Relaxed surfaces of Bi2AsS2 (C2/m)

Miller indices refer to the conventional cell with roughly a = 11.0 Å, b = 4.1 Å, c = 12.8 Å, beta = 112.3°. A slab's termination, or an adsorbate's site, needn't be the most stable one. Unless it was free, the lattice is the bulk crystal's, which may come from another functional.

A (20-1) slab (6 As, 12 Bi and 12 S atoms), relaxed in r2SCAN+rVV10:
30
Lattice="4.0825 0 0 2.0412 11.666 0 0 0 28.4227" pbc="T T F"
Bi 2.041 2.039 7.392
S 4.082 4.966 7.489
As 4.082 0.149 7.595
Bi 2.041 7.062 7.58
S 4.082 8.921 7.771
S 2.041 2.751 9.847
Bi 4.082 4.659 10.002
As 2.041 11.497 9.989
S 2.041 6.733 10.092
Bi 4.082 9.637 10.308
Bi 4.082 1.762 12.638
S 2.041 4.77 12.879
Bi 4.082 6.894 13.036
As 4.082 11.581 13.008
S 2.041 8.748 13.234
S 4.082 2.499 15.189
Bi 2.041 4.353 15.387
As 4.082 11.331 15.415
S 4.082 6.477 15.544
Bi 2.041 9.484 15.784
Bi 2.041 1.61 18.115
S 4.082 4.514 18.33
Bi 2.041 6.588 18.421
As 2.041 11.416 18.434
S 4.082 8.495 18.576
S 2.041 2.326 20.652
Bi 4.082 4.185 20.842
As 2.041 11.098 20.828
S 2.041 6.281 20.934
Bi 4.082 9.207 21.031

A (20-1) slab (8 As, 16 Bi and 16 S atoms), relaxed in r2SCAN+rVV10 with the first 10 atoms held:
40
Lattice="4.0825 0 0 2.0412 11.666 0 0 0 33.8466" pbc="T T F"
S 4.082 2.487 15.239
Bi 2.041 4.378 15.433
As 4.082 11.32 15.427
S 4.082 6.512 15.546
Bi 2.041 9.432 15.769
Bi 2.041 1.606 18.078
S 4.082 4.525 18.3
Bi 2.041 6.66 18.414
As 2.041 11.383 18.42
S 4.082 8.55 18.608
Bi 2.041 2.039 7.403
S 4.082 4.961 7.503
As 4.082 0.149 7.608
Bi 2.041 7.062 7.594
S 4.082 8.92 7.784
S 2.041 2.745 9.863
Bi 4.082 4.65 10.013
As 2.041 11.503 10.003
S 2.041 6.727 10.105
Bi 4.082 9.644 10.32
Bi 4.082 1.775 12.681
S 2.041 4.758 12.914
Bi 4.082 6.879 13.027
As 4.082 11.59 13.026
S 2.041 8.736 13.218
S 2.041 2.301 20.629
Bi 4.082 4.158 20.82
As 2.041 11.113 20.821
S 2.041 6.279 20.933
Bi 4.082 9.262 21.166
Bi 4.082 1.393 23.527
S 2.041 4.31 23.742
Bi 4.082 6.387 23.834
As 4.082 11.2 23.844
S 2.041 8.292 23.984
S 4.082 2.117 26.063
As 4.082 10.888 26.239
Bi 2.041 3.975 26.252
S 4.082 6.076 26.344
Bi 2.041 8.998 26.443
